Relaxed structures from a DFT study of interstitial C in HfZrO4 (P-1)

They can include metastable forms and reference structures, such as a clean host or a free molecule. Learned potentials proposed many of the starting structures, and made any amorphous part.

A periodic cell (CHf12O48Zr12, charge +1, atomic moments summing to 0.7 μB), relaxed in r2SCAN:
73
Lattice="-6.0065 5.1987 -5.2178 -6.0416 -5.2094 -5.2139 -3.3502 0.0228 10.493" pbc="T T T"
O -8.546 -0.874 -7.002
Zr -10.262 0.247 -6.715
Hf -7.402 -2.426 -6.323
Hf -7.368 2.813 -6.344
O -9.078 1.772 -6.028
O -10.936 -1.267 -5.319
O -6.294 -3.942 -5.123
O -11.382 1.303 -5.073
O -6.234 1.325 -5.118
O -8.154 -1.728 -4.43
O -8.094 3.497 -4.443
Hf -9.865 -2.793 -4.134
Hf -9.807 2.412 -4.111
Hf -4.812 2.6 -4.098
Zr -12.048 -0.21 -3.676
Zr -6.921 -0.219 -3.737
O -8.613 0.926 -3.412
O -5.301 -1.304 -2.752
O -10.444 -1.323 -2.704
O -5.363 3.933 -2.699
O -5.848 -3.806 -2.494
O -10.932 1.367 -2.454
O -5.753 1.413 -2.502
O -12.792 -0.929 -1.766
O -7.622 -0.864 -1.828
O -2.52 -0.828 -1.849
O -7.654 4.333 -1.79
Zr -14.502 0.248 -1.482
Zr -4.285 0.184 -1.483
Zr -9.333 0.254 -1.497
Hf -6.483 -2.373 -1.084
Hf -11.494 -2.307 -1.055
Hf -6.469 2.849 -1.055
O -3.092 1.737 -0.864
O -8.171 -3.459 -0.78
O -8.133 1.721 -0.742
O -10.011 -1.251 -0.078
O -4.898 -1.259 -0.112
O -5.382 1.285 0.133
O -10.46 1.272 0.154
O -12.385 -1.701 0.844
O -7.246 -1.672 0.768
O -7.215 3.504 0.819
Hf -8.918 -2.8 1.124
Hf -8.903 2.365 1.148
Zr -0.955 -0.153 1.515
Zr -11.173 -0.189 1.581
Zr -6.032 -0.216 1.551
O -2.653 0.916 1.792
O -7.74 -4.283 1.852
O -12.922 0.855 1.856
O -7.703 0.947 1.93
O -9.594 -1.365 2.545
O -4.429 -1.319 2.5
O -9.533 3.834 2.53
O -10.088 -3.862 2.751
O -10.077 1.347 2.78
O -4.939 1.402 2.767
O -6.802 -1.016 3.36
Zr -3.357 0.244 3.726
Zr -8.492 0.107 3.767
Hf -5.573 -2.407 4.183
O -7.291 -3.488 4.482
O -7.111 1.648 4.617
O -3.992 -1.271 5.116
O -9.125 3.956 5.144
O -9.211 -1.334 5.161
O -4.419 1.322 5.368
C -6.995 0.52 5.459
O -6.237 -1.888 6.151
Hf -8.042 -2.798 6.36
Zr -5.06 -0.26 6.724
O -6.899 0.93 6.792

A periodic cell (CHf12O48Zr12, charge +2), relaxed in r2SCAN:
73
Lattice="-6.0065 5.1987 -5.2178 -6.0416 -5.2094 -5.2139 -3.3502 0.0228 10.493" pbc="T T T"
O -8.501 -0.896 -7.106
Zr -10.285 0.14 -6.664
Hf -7.363 -2.442 -6.307
Hf -7.404 2.824 -6.317
O -9.089 1.687 -6.09
O -10.914 -1.29 -5.308
O -6.299 -3.925 -5.09
O -6.274 1.243 -5.098
O -11.395 1.255 -5.088
O -8.13 -1.742 -4.436
O -8.149 3.452 -4.42
Hf -9.827 -2.834 -4.125
Hf -4.829 2.311 -4.113
Hf -9.851 2.388 -4.12
Zr -12.042 -0.227 -3.663
Zr -6.989 -0.23 -3.686
O -8.688 0.874 -3.403
O -10.433 -1.37 -2.688
O -5.369 -1.322 -2.732
O -5.3 3.837 -2.726
O -5.693 -3.85 -2.507
O -5.864 1.352 -2.495
O -10.974 1.347 -2.441
O -12.755 -0.948 -1.804
O -7.667 -0.898 -1.765
O -2.537 -0.863 -1.802
O -7.608 4.332 -1.787
Zr -9.375 0.225 -1.479
Zr -4.254 0.225 -1.509
Zr -14.447 0.189 -1.401
Hf -6.46 -2.401 -1.075
Hf -6.476 2.803 -1.064
O -8.173 -3.493 -0.767
O -8.185 1.748 -0.782
O -3.055 1.742 -0.806
O -4.907 -1.29 -0.117
O -10.073 -1.306 -0.014
O -5.37 1.273 0.124
O -10.479 1.279 0.179
C -13.208 -0.183 0.567
O -7.2 -1.758 0.846
O -12.548 -1.325 0.785
O -7.184 3.459 0.816
Hf -8.884 -2.88 1.139
Hf -8.901 2.449 1.118
Zr -6.031 -0.222 1.528
Zr -0.929 -0.229 1.507
O -12.925 0.691 1.502
Zr -10.817 -0.195 1.677
O -7.765 -4.376 1.844
O -7.775 0.88 1.849
O -2.614 0.887 1.817
O -4.445 -1.361 2.509
O -9.443 -1.376 2.588
O -9.576 3.851 2.551
O -4.923 1.364 2.733
O -10.093 -3.84 2.765
O -10.04 1.358 2.798
O -6.661 -0.768 3.522
Zr -3.34 0.209 3.731
Zr -8.376 0.266 3.805
Hf -5.497 2.786 4.098
Hf -5.581 -2.378 4.174
O -7.381 -3.272 4.35
O -7.245 1.807 4.543
O -4.002 -1.256 5.155
O -9.152 -1.25 5.173
O -9.228 3.866 5.168
O -4.484 1.309 5.363
O -6.312 -1.786 6.138
Hf -8.125 -2.661 6.293
Zr -5.125 -0.187 6.795
O -6.854 0.975 7.069

A periodic cell (CHf12O48Zr12, charge +4), relaxed in HSE06:
73
Lattice="-6.0065 5.1987 -5.2178 -6.0416 -5.2094 -5.2139 -3.3502 0.0228 10.493" pbc="T T T"
O -8.544 -0.733 -7.011
O -9.075 2.021 -6.807
Zr -10.398 0.016 -6.717
Hf -7.477 -2.355 -6.348
O -10.974 -1.31 -5.289
O -6.422 -3.95 -5.166
O -11.179 1.26 -5.153
O -6.247 1.312 -5.125
O -8.09 3.352 -4.477
O -8.078 -1.779 -4.395
Hf -5.107 -2.767 -4.248
Hf -9.833 -2.822 -4.097
Hf -9.866 2.479 -4.022
Zr -12.043 -0.236 -3.66
Zr -6.963 -0.151 -3.685
O -8.693 0.869 -3.491
O -5.38 -1.362 -2.722
O -10.477 -1.349 -2.701
O -5.325 3.847 -2.68
O -5.842 -3.909 -2.553
O -5.794 1.336 -2.497
O -10.955 1.373 -2.477
O -7.652 -0.856 -1.79
O -7.68 4.267 -1.812
O -12.723 -0.809 -1.717
O -2.318 -0.636 -1.623
Zr -9.366 0.191 -1.517
Zr -4.201 0.192 -1.491
Zr -14.423 0.275 -1.459
Hf -6.451 -2.372 -1.081
Hf -6.494 2.744 -1.049
O -3.166 1.861 -0.886
O -8.123 -3.522 -0.762
O -8.235 1.737 -0.78
O -9.972 -1.283 -0.087
O -4.834 -1.29 -0.1
O -10.531 1.24 0.136
O -5.375 1.243 0.152
O -7.14 -1.726 0.823
O -7.235 3.504 0.829
O -12.293 -1.729 0.929
Hf -8.86 -2.799 1.106
Hf -8.93 2.406 1.117
Zr -10.997 -0.294 1.512
Zr -0.988 -0.27 1.541
Zr -6.032 -0.177 1.573
O -2.665 0.823 1.807
O -12.852 0.978 1.824
O -7.68 -4.262 1.904
O -7.744 0.88 1.851
C -12.406 2.057 2.408
O -9.56 -1.32 2.534
O -4.462 -1.343 2.57
O -9.449 3.926 2.59
O -10.026 -3.796 2.744
O -10.045 1.413 2.735
O -4.912 1.35 2.788
O -6.749 -0.866 3.566
Zr -8.442 0.267 3.746
Zr -3.357 0.229 3.766
Hf -5.56 -2.449 4.124
Hf -5.546 2.817 4.178
Hf -10.461 2.961 4.201
O -7.294 1.802 4.466
O -7.341 -3.348 4.603
O -9.203 -1.213 5.143
O -4.22 -1.275 5.244
O -9.031 4.013 5.234
O -4.413 1.304 5.389
Hf -7.988 2.378 6.384
O -6.211 -2.147 6.848
Zr -5.03 -0.059 6.917
O -6.874 0.735 6.996

A periodic cell (CHf12O48Zr12, charge +3, net moment 1 μB), relaxed in HSE06:
73
Lattice="-6.0065 5.1987 -5.2178 -6.0416 -5.2094 -5.2139 -3.3502 0.0228 10.493" pbc="T T T"
O -8.529 -0.751 -6.986
O -9.086 2.012 -6.812
Zr -10.369 0.052 -6.734
Hf -7.44 -2.367 -6.326
O -10.961 -1.294 -5.298
O -6.396 -3.953 -5.145
O -11.188 1.265 -5.141
O -6.256 1.308 -5.124
O -8.098 3.357 -4.484
O -8.08 -1.772 -4.385
Hf -5.032 -2.768 -4.192
Hf -9.83 -2.819 -4.101
Hf -9.867 2.48 -4.023
Zr -12.043 -0.229 -3.657
Zr -6.959 -0.156 -3.686
O -8.695 0.873 -3.483
O -10.477 -1.344 -2.699
O -5.4 -1.321 -2.707
O -5.315 3.867 -2.691
O -5.864 -3.899 -2.53
O -10.963 1.378 -2.461
O -5.798 1.358 -2.496
O -7.662 -0.854 -1.78
O -7.674 4.273 -1.817
O -12.726 -0.812 -1.715
O -2.343 -0.652 -1.652
Zr -9.367 0.197 -1.508
Zr -4.208 0.204 -1.497
Zr -14.439 0.268 -1.449
Hf -6.454 -2.367 -1.074
Hf -6.485 2.767 -1.052
O -3.146 1.851 -0.874
O -8.133 -3.512 -0.761
O -8.217 1.739 -0.779
O -9.979 -1.279 -0.075
O -4.845 -1.277 -0.091
O -10.501 1.234 0.138
O -5.372 1.251 0.15
O -7.144 -1.734 0.841
O -7.221 3.499 0.836
O -12.291 -1.738 0.93
Hf -8.874 -2.806 1.117
Hf -8.923 2.398 1.125
Zr -11.015 -0.274 1.538
Zr -0.973 -0.26 1.524
Zr -6.025 -0.181 1.579
O -2.664 0.822 1.798
O -12.836 0.908 1.774
O -7.699 -4.284 1.89
O -7.729 0.873 1.852
C -12.598 2.114 2.364
O -9.557 -1.334 2.551
O -4.459 -1.346 2.573
O -9.464 3.907 2.587
O -10.038 -3.817 2.749
O -10.007 1.387 2.747
O -4.908 1.354 2.787
O -6.728 -0.853 3.583
Zr -3.35 0.228 3.761
Zr -8.44 0.256 3.761
Hf -5.565 -2.451 4.162
Hf -5.546 2.823 4.186
Hf -10.51 2.926 4.167
O -7.294 1.801 4.466
O -7.352 -3.349 4.558
O -4.167 -1.266 5.221
O -9.185 -1.209 5.165
O -9.055 3.995 5.219
O -4.422 1.298 5.388
Hf -7.996 2.392 6.375
O -6.139 -2.145 6.729
Zr -5.052 -0.097 6.898
O -6.879 0.754 6.998

A periodic cell (CHf12O48Zr12, charge +2), relaxed in HSE06:
73
Lattice="-6.0065 5.1987 -5.2178 -6.0416 -5.2094 -5.2139 -3.3502 0.0228 10.493" pbc="T T T"
O -8.577 -0.87 -7.033
Zr -10.275 0.219 -6.729
Hf -7.423 -2.378 -6.321
Hf -7.348 2.767 -6.313
O -9.081 1.722 -6.014
O -10.934 -1.286 -5.335
O -6.29 -3.97 -5.092
O -11.39 1.258 -5.089
O -6.282 1.271 -5.091
O -8.164 -1.739 -4.426
O -8.109 3.476 -4.444
Hf -4.847 -2.897 -4.107
Hf -9.867 -2.818 -4.116
Hf -9.806 2.368 -4.125
Zr -12.057 -0.226 -3.684
Zr -6.953 -0.236 -3.706
O -8.619 0.884 -3.383
O -10.48 -1.355 -2.71
O -5.33 -1.356 -2.727
O -5.362 3.889 -2.733
O -5.872 -3.868 -2.491
O -10.932 1.347 -2.48
O -5.667 1.345 -2.506
O -2.491 -0.888 -1.911
O -7.643 -0.88 -1.803
O -7.668 4.301 -1.782
O -12.702 -0.776 -1.71
Zr -9.36 0.202 -1.489
Zr -4.263 0.143 -1.449
Zr -14.402 0.257 -1.421
Hf -6.493 -2.401 -1.066
Hf -6.444 2.803 -1.078
O -3.072 1.679 -0.875
O -8.203 -3.47 -0.772
O -8.158 1.695 -0.76
O -10.029 -1.251 -0.064
O -4.891 -1.275 -0.097
O -5.367 1.25 0.133
O -10.508 1.296 0.152
O -7.198 -1.728 0.81
O -7.181 3.46 0.839
O -12.334 -1.771 0.911
Hf -8.915 -2.754 1.123
Hf -8.865 2.32 1.14
Zr -0.966 -0.229 1.536
Zr -11.152 -0.19 1.585
Zr -6.019 -0.222 1.561
O -2.647 0.881 1.828
O -7.773 -4.316 1.866
O -7.732 0.831 1.862
O -12.866 0.972 1.868
O -4.423 -1.356 2.529
O -9.604 -1.34 2.552
O -9.44 3.841 2.581
O -10.047 -3.859 2.799
O -4.936 1.341 2.779
O -10.06 1.351 2.768
O -6.745 -0.945 3.405
Zr -3.348 0.23 3.733
Zr -8.419 0.199 3.82
Hf -5.518 -2.422 4.095
Hf -5.565 2.828 4.17
O -7.368 1.925 4.351
O -7.27 -3.413 4.55
O -9.248 -1.329 5.167
O -4.058 -1.293 5.205
O -9.135 3.965 5.168
O -4.446 1.275 5.398
C -7.175 -0.176 5.789
O -6.522 -1.304 5.996
Hf -8.106 2.542 6.29
O -6.885 0.696 6.722
Zr -4.794 -0.185 6.891

A periodic cell (CHf12O48Zr12, charge +1, net moment 1 μB), relaxed in HSE06:
73
Lattice="-6.0065 5.1987 -5.2178 -6.0416 -5.2094 -5.2139 -3.3502 0.0228 10.493" pbc="T T T"
O -8.503 -0.87 -7.05
Zr -10.269 0.161 -6.67
Hf -7.35 -2.412 -6.292
Hf -7.388 2.838 -6.304
O -9.104 1.714 -6.067
O -10.907 -1.266 -5.294
O -6.286 -3.921 -5.052
O -6.284 1.248 -5.08
O -11.388 1.266 -5.057
O -8.112 -1.726 -4.403
O -8.139 3.479 -4.402
Hf -9.818 -2.815 -4.096
Hf -4.81 2.333 -4.086
Hf -9.841 2.402 -4.098
Zr -6.973 -0.223 -3.66
Zr -12.035 -0.218 -3.643
O -8.668 0.887 -3.374
O -10.445 -1.341 -2.667
O -5.367 -1.312 -2.701
O -5.342 3.85 -2.689
O -5.736 -3.844 -2.467
O -5.848 1.342 -2.465
O -10.961 1.349 -2.407
O -12.798 -1.013 -1.844
O -7.679 -0.888 -1.758
O -2.544 -0.847 -1.783
O -7.641 4.336 -1.786
Zr -9.371 0.244 -1.458
Zr -4.244 0.242 -1.486
Zr -14.381 0.205 -1.339
Hf -6.469 2.827 -1.051
Hf -6.463 -2.385 -1.045
O -8.169 1.742 -0.755
O -3.048 1.746 -0.773
O -8.179 -3.487 -0.72
O -4.91 -1.26 -0.09
O -10.087 -1.257 -0.015
O -10.444 1.334 0.198
O -5.36 1.286 0.158
C -13.042 -0.167 0.536
O -7.193 3.521 0.798
O -7.207 -1.713 0.866
O -12.572 -1.441 0.88
Hf -8.894 2.467 1.148
Hf -8.891 -2.854 1.191
Zr -0.913 -0.214 1.533
Zr -6.032 -0.2 1.564
Zr -10.922 -0.147 1.64
O -12.939 0.683 1.662
O -7.721 -4.328 1.91
O -7.736 0.927 1.889
O -2.599 0.902 1.854
O -4.457 -1.336 2.532
O -9.492 -1.333 2.584
O -9.58 3.88 2.573
O -10.064 -3.838 2.808
O -10.034 1.366 2.805
O -4.904 1.371 2.774
O -6.691 -0.76 3.517
Zr -3.331 0.233 3.754
Zr -8.414 0.268 3.802
Hf -5.516 2.797 4.145
Hf -5.582 -2.35 4.201
O -7.397 -3.224 4.388
O -7.259 1.769 4.568
O -9.145 -1.23 5.2
O -4.005 -1.211 5.174
O -9.221 3.893 5.187
O -4.479 1.329 5.413
O -6.298 -1.748 6.158
Hf -8.103 -2.684 6.337
Zr -5.117 -0.165 6.837
O -6.843 0.974 7.117

A periodic cell (CHf12O48Zr12), relaxed in HSE06:
73
Lattice="-6.0065 5.1987 -5.2178 -6.0416 -5.2094 -5.2139 -3.3502 0.0228 10.493" pbc="T T T"
O -8.577 -0.825 -7.058
Zr -10.313 0.192 -6.704
Hf -7.404 -2.375 -6.35
Hf -7.393 2.784 -6.314
O -9.136 1.728 -6.048
O -10.936 -1.252 -5.32
O -6.3 -3.88 -5.105
O -6.295 1.236 -5.113
O -11.421 1.276 -5.069
O -8.129 -1.696 -4.433
O -8.154 3.487 -4.413
Hf -9.844 -2.791 -4.102
Hf -4.818 -2.68 -4.102
Hf -9.85 2.402 -4.118
Zr -6.978 -0.184 -3.691
Zr -12.082 -0.207 -3.644
O -8.665 0.902 -3.395
O -10.488 -1.311 -2.704
O -5.395 -1.304 -2.697
O -5.318 3.893 -2.739
O -5.832 -3.824 -2.486
O -5.833 1.372 -2.481
O -10.953 1.383 -2.434
O -12.857 -1.021 -1.859
O -7.692 -0.876 -1.795
O -2.549 -0.873 -1.784
O -7.636 4.339 -1.829
Zr -9.386 0.241 -1.471
Zr -4.252 0.241 -1.492
Zr -14.506 0.127 -1.371
Hf -6.469 2.836 -1.079
Hf -6.503 -2.362 -1.041
O -8.149 1.733 -0.769
O -3.084 1.767 -0.808
O -8.178 -3.487 -0.725
O -10.038 -1.254 -0.101
O -4.929 -1.254 -0.089
C -12.969 0.431 0.242
O -5.373 1.295 0.158
O -10.406 1.351 0.164
O -7.246 -1.685 0.829
O -7.228 3.551 0.771
O -12.262 -1.943 0.97
Hf -8.899 2.413 1.147
Hf -8.955 -2.823 1.175
Zr -11.196 -0.195 1.469
Zr -0.907 -0.213 1.495
Zr -6.041 -0.206 1.558
O -12.947 0.938 1.729
O -2.603 0.927 1.826
O -7.72 0.923 1.878
O -7.731 -4.244 1.97
O -9.575 -1.351 2.547
O -4.445 -1.308 2.526
O -9.597 3.861 2.558
O -10.112 -3.855 2.796
O -10.069 1.347 2.765
O -4.915 1.367 2.779
O -6.792 -0.927 3.446
Zr -8.507 0.232 3.739
Zr -3.325 0.267 3.729
Hf -5.48 -2.302 4.189
Hf -5.581 2.814 4.205
O -7.303 1.7 4.488
O -7.099 -3.581 4.639
O -3.989 -1.223 5.15
O -9.153 -1.258 5.154
O -9.232 3.866 5.176
O -4.45 1.27 5.385
O -6.354 -1.686 6.072
Hf -8.034 2.391 6.366
Zr -5.153 -0.183 6.814
O -6.913 0.831 7.094

A periodic cell (CHf12O48Zr12, charge +4), relaxed in DD-RSH-CAM:
73
Lattice="-6.0065 5.1987 -5.2178 -6.0416 -5.2094 -5.2139 -3.3502 0.0228 10.493" pbc="T T T"
O -8.559 -0.76 -7.029
O -9.061 2.011 -6.828
Zr -10.4 0.007 -6.72
Hf -7.472 -2.357 -6.341
O -10.991 -1.312 -5.297
O -6.408 -3.942 -5.157
O -11.162 1.259 -5.15
O -6.242 1.314 -5.122
O -8.103 3.366 -4.5
O -8.095 -1.752 -4.416
Hf -5.094 -2.763 -4.244
Hf -9.832 -2.819 -4.095
Hf -9.864 2.481 -4.019
Zr -12.051 -0.24 -3.661
Zr -6.967 -0.149 -3.68
O -8.678 0.89 -3.462
O -5.398 -1.357 -2.728
O -10.491 -1.343 -2.709
O -5.339 3.852 -2.686
O -5.827 -3.909 -2.551
O -5.783 1.333 -2.49
O -10.944 1.372 -2.471
O -7.668 -0.873 -1.808
O -7.696 4.252 -1.833
O -12.739 -0.826 -1.739
O -2.321 -0.639 -1.64
Zr -9.364 0.19 -1.514
Zr -4.196 0.197 -1.491
Zr -14.421 0.275 -1.459
Hf -6.451 -2.367 -1.083
Hf -6.503 2.743 -1.053
O -3.151 1.842 -0.86
O -8.224 1.717 -0.757
O -8.107 -3.536 -0.743
O -9.987 -1.284 -0.09
O -4.84 -1.29 -0.108
O -10.524 1.238 0.141
O -5.366 1.247 0.158
O -7.149 -1.707 0.805
O -7.25 3.519 0.811
O -12.305 -1.721 0.905
Hf -8.854 -2.796 1.107
Hf -8.932 2.401 1.121
Zr -11.003 -0.302 1.511
Zr -0.99 -0.269 1.539
Zr -6.035 -0.173 1.571
O -2.647 0.847 1.828
O -12.831 0.983 1.839
O -7.668 -4.246 1.921
O -7.73 0.895 1.872
C -12.407 2.047 2.404
O -9.573 -1.321 2.531
O -4.474 -1.337 2.563
O -9.461 3.929 2.588
O -10.014 -3.804 2.746
O -10.026 1.412 2.741
O -4.9 1.348 2.794
O -6.758 -0.878 3.549
Zr -8.439 0.266 3.746
Zr -3.351 0.234 3.764
Hf -5.561 -2.449 4.118
Hf -5.551 2.817 4.176
Hf -10.468 2.962 4.194
O -7.285 1.782 4.484
O -7.332 -3.357 4.613
O -9.203 -1.216 5.145
O -4.236 -1.278 5.247
O -9.044 4.014 5.228
O -4.395 1.304 5.39
Hf -7.991 2.377 6.382
O -6.228 -2.159 6.864
Zr -5.027 -0.05 6.921
O -6.861 0.759 7.019

A periodic cell (CHf12O48Zr12, charge +3, net moment 1 μB), relaxed in DD-RSH-CAM:
73
Lattice="-6.0065 5.1987 -5.2178 -6.0416 -5.2094 -5.2139 -3.3502 0.0228 10.493" pbc="T T T"
O -8.545 -0.783 -7.013
O -9.072 2.009 -6.823
Zr -10.371 0.042 -6.736
Hf -7.441 -2.37 -6.323
O -10.977 -1.297 -5.305
O -6.39 -3.946 -5.141
O -11.171 1.261 -5.139
O -6.249 1.31 -5.122
O -8.106 3.369 -4.497
O -8.098 -1.746 -4.407
Hf -5.026 -2.764 -4.192
Hf -9.829 -2.819 -4.097
Hf -9.864 2.484 -4.02
Zr -12.053 -0.234 -3.659
Zr -6.963 -0.155 -3.684
O -8.682 0.894 -3.457
O -10.489 -1.339 -2.706
O -5.417 -1.316 -2.712
O -5.328 3.873 -2.693
O -5.852 -3.906 -2.529
O -10.951 1.375 -2.455
O -5.787 1.36 -2.489
O -7.677 -0.871 -1.798
O -7.688 4.257 -1.837
O -12.742 -0.831 -1.738
O -2.348 -0.653 -1.663
Zr -9.365 0.197 -1.504
Zr -4.206 0.208 -1.493
Zr -14.438 0.267 -1.451
Hf -6.455 -2.364 -1.078
Hf -6.494 2.767 -1.051
O -8.205 1.717 -0.756
O -3.133 1.831 -0.848
O -8.117 -3.527 -0.743
O -9.994 -1.282 -0.08
O -4.855 -1.281 -0.098
O -10.488 1.235 0.14
O -5.362 1.256 0.16
O -7.155 -1.714 0.82
O -7.236 3.513 0.819
O -12.303 -1.725 0.903
Hf -8.867 -2.808 1.116
Hf -8.922 2.395 1.128
Zr -11.018 -0.279 1.532
Zr -0.976 -0.258 1.522
Zr -6.029 -0.178 1.576
O -2.648 0.845 1.822
O -12.815 0.922 1.784
O -7.685 -4.267 1.907
O -7.713 0.891 1.874
C -12.599 2.106 2.365
O -9.569 -1.336 2.545
O -4.471 -1.34 2.564
O -9.474 3.91 2.582
O -10.028 -3.825 2.751
O -9.988 1.384 2.75
O -4.895 1.351 2.797
O -6.736 -0.868 3.565
Zr -3.346 0.231 3.765
Zr -8.436 0.258 3.761
Hf -5.569 -2.456 4.158
Hf -5.551 2.821 4.183
Hf -10.513 2.931 4.158
O -7.284 1.783 4.484
O -7.346 -3.363 4.563
O -4.186 -1.268 5.222
O -9.188 -1.213 5.164
O -9.065 3.998 5.215
O -4.405 1.299 5.392
Hf -7.999 2.393 6.373
O -6.142 -2.156 6.746
Zr -5.048 -0.09 6.905
O -6.867 0.782 7.025

A periodic cell (CHf12O48Zr12, charge +2), relaxed in DD-RSH-CAM:
73
Lattice="-6.0065 5.1987 -5.2178 -6.0416 -5.2094 -5.2139 -3.3502 0.0228 10.493" pbc="T T T"
O -8.589 -0.886 -7.056
Zr -10.269 0.217 -6.729
Hf -7.428 -2.377 -6.327
Hf -7.351 2.766 -6.313
O -9.066 1.701 -5.994
O -10.948 -1.287 -5.345
O -6.281 -3.976 -5.086
O -11.376 1.261 -5.084
O -6.275 1.273 -5.085
O -8.179 -1.719 -4.452
O -8.125 3.498 -4.466
Hf -4.847 -2.9 -4.105
Hf -9.863 -2.816 -4.117
Hf -9.801 2.367 -4.124
Zr -12.061 -0.224 -3.689
Zr -6.962 -0.241 -3.71
O -8.604 0.905 -3.363
O -10.496 -1.353 -2.721
O -5.347 -1.354 -2.735
O -5.379 3.888 -2.74
O -5.857 -3.867 -2.486
O -10.917 1.345 -2.471
O -5.653 1.34 -2.499
O -2.493 -0.9 -1.919
O -7.662 -0.906 -1.829
O -7.683 4.277 -1.806
O -12.717 -0.793 -1.737
Zr -9.351 0.201 -1.49
Zr -4.256 0.138 -1.445
Zr -14.396 0.256 -1.419
Hf -6.497 -2.4 -1.067
Hf -6.446 2.799 -1.082
O -3.066 1.666 -0.865
O -8.182 -3.495 -0.751
O -8.143 1.672 -0.737
O -10.037 -1.252 -0.075
O -4.9 -1.281 -0.109
O -5.353 1.249 0.144
O -10.493 1.299 0.157
O -7.211 -1.701 0.789
O -7.197 3.482 0.816
O -12.345 -1.742 0.884
Hf -8.909 -2.752 1.121
Hf -8.86 2.319 1.144
Zr -0.97 -0.231 1.536
Zr -11.153 -0.188 1.584
Zr -6.024 -0.22 1.565
O -2.632 0.904 1.849
O -7.749 -4.286 1.894
O -7.715 0.85 1.889
O -12.86 0.981 1.887
O -4.44 -1.354 2.522
O -9.619 -1.345 2.544
O -9.443 3.847 2.578
O -10.038 -3.868 2.802
O -4.92 1.338 2.787
O -10.046 1.351 2.775
O -6.755 -0.954 3.401
Zr -3.341 0.234 3.732
Zr -8.415 0.198 3.827
Hf -5.522 -2.426 4.092
Hf -5.568 2.835 4.165
O -7.359 1.915 4.37
O -7.26 -3.425 4.57
O -9.264 -1.334 5.162
O -4.077 -1.291 5.204
O -9.146 3.956 5.163
O -4.427 1.282 5.403
C -7.18 -0.181 5.81
O -6.538 -1.282 6.003
Hf -8.108 2.547 6.282
O -6.887 0.69 6.729
Zr -4.798 -0.179 6.89

A periodic cell (CHf12O48Zr12, charge +1, net moment 1 μB), relaxed in DD-RSH-CAM:
73
Lattice="-6.0065 5.1987 -5.2178 -6.0416 -5.2094 -5.2139 -3.3502 0.0228 10.493" pbc="T T T"
O -8.51 -0.885 -7.065
Zr -10.262 0.157 -6.671
Hf -7.352 -2.413 -6.292
Hf -7.392 2.839 -6.305
O -9.092 1.695 -6.05
O -10.917 -1.269 -5.305
O -6.27 1.247 -5.072
O -6.275 -3.921 -5.045
O -11.375 1.267 -5.048
O -8.127 -1.701 -4.424
O -8.153 3.502 -4.425
Hf -9.811 -2.816 -4.095
Hf -4.804 2.332 -4.083
Hf -9.836 2.404 -4.098
Zr -6.978 -0.224 -3.659
Zr -12.041 -0.217 -3.643
O -8.652 0.91 -3.35
O -10.464 -1.338 -2.676
O -5.385 -1.311 -2.711
O -5.359 3.853 -2.695
O -5.718 -3.849 -2.456
O -5.831 1.34 -2.459
O -10.946 1.348 -2.4
O -12.807 -1.021 -1.852
O -7.696 -0.909 -1.781
O -2.558 -0.867 -1.806
O -7.658 4.312 -1.811
Zr -9.366 0.247 -1.459
Zr -4.237 0.24 -1.484
Zr -14.376 0.203 -1.337
Hf -6.472 2.827 -1.053
Hf -6.467 -2.385 -1.047
O -3.034 1.723 -0.753
O -8.164 -3.509 -0.697
O -8.152 1.719 -0.733
O -4.923 -1.262 -0.099
O -10.106 -1.251 -0.02
O -10.43 1.338 0.204
O -5.347 1.287 0.166
C -13.042 -0.175 0.538
O -7.22 -1.692 0.846
O -7.205 3.543 0.78
O -12.589 -1.424 0.879
Hf -8.889 2.465 1.147
Hf -8.887 -2.853 1.195
Zr -0.918 -0.215 1.531
Zr -6.037 -0.198 1.561
Zr -10.925 -0.143 1.639
O -12.928 0.689 1.664
O -7.708 -4.313 1.932
O -2.58 0.925 1.878
O -7.72 0.951 1.913
O -4.473 -1.332 2.523
O -9.5 -1.33 2.58
O -9.6 3.873 2.562
O -10.052 -3.841 2.812
O -10.025 1.356 2.812
O -4.888 1.37 2.784
O -6.706 -0.778 3.492
Zr -3.322 0.234 3.755
Zr -8.409 0.264 3.803
Hf -5.522 2.797 4.144
Hf -5.586 -2.345 4.199
O -7.394 -3.235 4.404
O -7.249 1.753 4.585
O -9.155 -1.236 5.197
O -4.014 -1.21 5.163
O -9.232 3.892 5.183
O -4.465 1.332 5.42
O -6.31 -1.723 6.133
Hf -8.101 -2.684 6.334
Zr -5.121 -0.165 6.835
O -6.834 0.986 7.137
